Relaxed structures: R-3m GeSb2Te4(0001) on P63/mmc MoSe2(0001)

4 cells of GeSb2Te4(0001) on 7 of MoSe2(0001), with [2-1-10] along [5-4-10]; the film is strained by +2.8% and +2.8% in the plane and −3.3% along its normal. The learned potential PET-MAD placed the film on the substrate, for up to three pairs of terminations. DFT then relaxed up to 6 Å on each side of the interface, with the rest of the substrate held and the rest of the film rigid, and the same atoms of each slab alone.

The interface (8 Ge, 28 Mo, 16 Sb, 56 Se and 32 Te atoms), relaxed in r2SCAN+rVV10:
140
Lattice="-1.655 8.5995 0 -6.6199 -5.733 0 0 0 64" pbc="T T F"
Se -6.615 -1.911 6.825
Se -3.305 -1.911 6.825
Se -4.96 0.955 6.825
Se -1.65 0.955 6.825
Se -6.615 3.822 6.825
Se -3.305 3.822 6.825
Se -1.65 6.688 6.825
Mo -6.617 -3.823 8.479
Mo -4.962 -0.956 8.479
Mo -1.652 -0.956 8.479
Mo -6.617 1.91 8.479
Mo -3.307 1.91 8.479
Mo -4.962 4.777 8.479
Mo -1.652 4.777 8.479
Se -6.617 -1.912 10.128
Se -3.307 -1.912 10.128
Se -4.962 0.954 10.128
Se -1.653 0.954 10.128
Se -6.617 3.821 10.128
Se -3.308 3.821 10.128
Se -1.653 6.687 10.128
Se -6.62 -3.822 13.413
Se -4.965 -0.955 13.413
Se -1.655 -0.956 13.413
Se -6.62 1.911 13.413
Se -3.31 1.911 13.413
Se -4.965 4.777 13.413
Se -1.655 4.777 13.413
Mo -6.62 -1.911 15.072
Mo -3.31 -1.911 15.072
Mo -4.965 0.956 15.072
Mo -1.655 0.955 15.072
Mo -6.62 3.822 15.072
Mo -3.31 3.822 15.072
Mo -1.655 6.689 15.072
Se -6.62 -3.822 16.732
Se -4.965 -0.955 16.732
Se -1.655 -0.956 16.732
Se -6.62 1.911 16.732
Se -3.31 1.911 16.732
Se -4.965 4.777 16.732
Se -1.655 4.777 16.732
Se -6.62 -1.911 19.976
Se -3.31 -1.911 19.976
Se -4.965 0.956 19.976
Se -1.655 0.955 19.976
Se -6.62 3.822 19.976
Se -3.31 3.822 19.976
Se -1.655 6.689 19.976
Mo -6.62 -3.822 21.635
Mo -4.965 -0.955 21.635
Mo -1.655 -0.956 21.635
Mo -6.62 1.911 21.635
Mo -3.31 1.911 21.635
Mo -4.965 4.777 21.635
Mo -1.655 4.777 21.635
Se -6.62 -1.911 23.295
Se -3.31 -1.911 23.295
Se -4.965 0.956 23.295
Se -1.655 0.955 23.295
Se -6.62 3.822 23.295
Se -3.31 3.822 23.295
Se -1.655 6.689 23.295
Se -6.626 -3.814 26.543
Se -1.66 -0.955 26.542
Se -6.619 1.917 26.543
Se -4.969 -0.951 26.553
Se -3.318 1.918 26.551
Se -4.964 4.784 26.551
Se -1.659 4.777 26.55
Mo -6.624 -1.908 28.209
Mo -3.313 -1.908 28.208
Mo -4.969 0.96 28.209
Mo -1.661 0.956 28.198
Mo -6.625 3.829 28.199
Mo -3.314 3.825 28.215
Mo -1.655 6.692 28.197
Se -1.648 -0.955 29.849
Se -6.633 -3.823 29.852
Se -4.968 -0.951 29.872
Se -6.626 1.927 29.852
Se -3.312 1.91 29.869
Se -4.973 4.784 29.869
Se -1.655 4.787 29.868
Te -5.707 -3.375 33.401
Te -2.453 -0.505 33.403
Te -6.556 0.88 33.398
Te -3.254 3.783 33.378
Sb -1.594 1.913 35.046
Sb -5.715 3.35 35.047
Sb -2.412 6.203 35.044
Sb -4.898 -0.955 35.066
Te -7.403 -1.469 37.005
Te -4.067 1.398 37.006
Te -8.218 2.826 36.996
Te -4.902 5.675 37.005
Ge -5.731 -3.355 38.654
Ge -2.421 -0.488 38.654
Ge -6.559 0.945 38.654
Ge -3.249 3.812 38.654
Te -4.897 -0.969 40.307
Te -1.587 1.897 40.307
Te -5.724 3.331 40.307
Te -2.414 6.197 40.307
Sb -7.385 -1.444 42.257
Sb -4.075 1.422 42.257
Sb -8.212 2.856 42.257
Sb -4.902 5.722 42.257
Te -5.725 -3.357 43.901
Te -2.415 -0.49 43.901
Te -6.552 0.943 43.901
Te -3.242 3.809 43.901
Te -4.897 -0.968 46.696
Te -1.587 1.899 46.696
Te -5.725 3.332 46.696
Te -2.415 6.199 46.696
Sb -7.386 -1.444 48.34
Sb -4.077 1.423 48.34
Sb -8.214 2.856 48.34
Sb -4.904 5.723 48.34
Te -5.725 -3.357 50.29
Te -2.415 -0.491 50.29
Te -6.553 0.942 50.29
Te -3.243 3.809 50.29
Ge -4.904 -0.966 51.948
Ge -1.594 1.901 51.948
Ge -5.731 3.334 51.948
Ge -2.421 6.2 51.948
Te -7.381 -1.445 53.575
Te -4.071 1.421 53.575
Te -8.208 2.855 53.575
Te -4.898 5.721 53.575
Sb -5.727 -3.35 55.542
Sb -2.417 -0.484 55.542
Sb -6.555 0.949 55.542
Sb -3.245 3.816 55.542
Te -4.895 -0.967 57.186
Te -1.585 1.9 57.186
Te -5.723 3.333 57.186
Te -2.413 6.199 57.186

The strained slab of R-3m GeSb2Te4(0001) alone (8 Ge, 16 Sb and 32 Te atoms), relaxed in r2SCAN+rVV10:
56
Lattice="-1.655 8.5995 0 -6.6199 -5.733 0 0 0 38.4" pbc="T T F"
Te -5.738 -3.397 7.3
Te -2.428 -0.53 7.3
Te -6.566 0.903 7.3
Te -3.256 3.769 7.3
Sb -4.9 -0.964 8.949
Sb -1.59 1.903 8.949
Sb -5.728 3.336 8.949
Sb -2.418 6.202 8.949
Te -7.395 -1.49 10.902
Te -4.085 1.377 10.902
Te -8.223 2.81 10.902
Te -4.913 5.677 10.902
Ge -5.739 -3.37 12.552
Ge -2.429 -0.503 12.552
Ge -6.566 0.93 12.552
Ge -3.256 3.796 12.552
Te -4.904 -0.984 14.204
Te -1.594 1.882 14.204
Te -5.732 3.315 14.204
Te -2.422 6.182 14.204
Sb -7.392 -1.459 16.154
Sb -4.082 1.407 16.154
Sb -8.219 2.84 16.154
Sb -4.909 5.707 16.154
Te -5.732 -3.372 17.798
Te -2.422 -0.506 17.798
Te -6.56 0.928 17.798
Te -3.25 3.794 17.798
Te -4.905 -0.983 20.593
Te -1.595 1.884 20.593
Te -5.732 3.317 20.593
Te -2.422 6.183 20.593
Sb -7.394 -1.459 22.237
Sb -4.084 1.407 22.237
Sb -8.221 2.841 22.237
Sb -4.911 5.707 22.237
Te -5.732 -3.373 24.188
Te -2.422 -0.506 24.188
Te -6.56 0.927 24.188
Te -3.25 3.794 24.188
Ge -4.911 -0.981 25.846
Ge -1.601 1.885 25.846
Ge -5.739 3.319 25.846
Ge -2.429 6.185 25.846
Te -7.388 -1.46 27.472
Te -4.078 1.406 27.472
Te -8.215 2.839 27.472
Te -4.906 5.706 27.472
Sb -5.735 -3.366 29.439
Sb -2.425 -0.499 29.439
Sb -6.562 0.934 29.439
Sb -3.252 3.801 29.439
Te -4.903 -0.982 31.083
Te -1.593 1.884 31.083
Te -5.73 3.318 31.083
Te -2.42 6.184 31.083
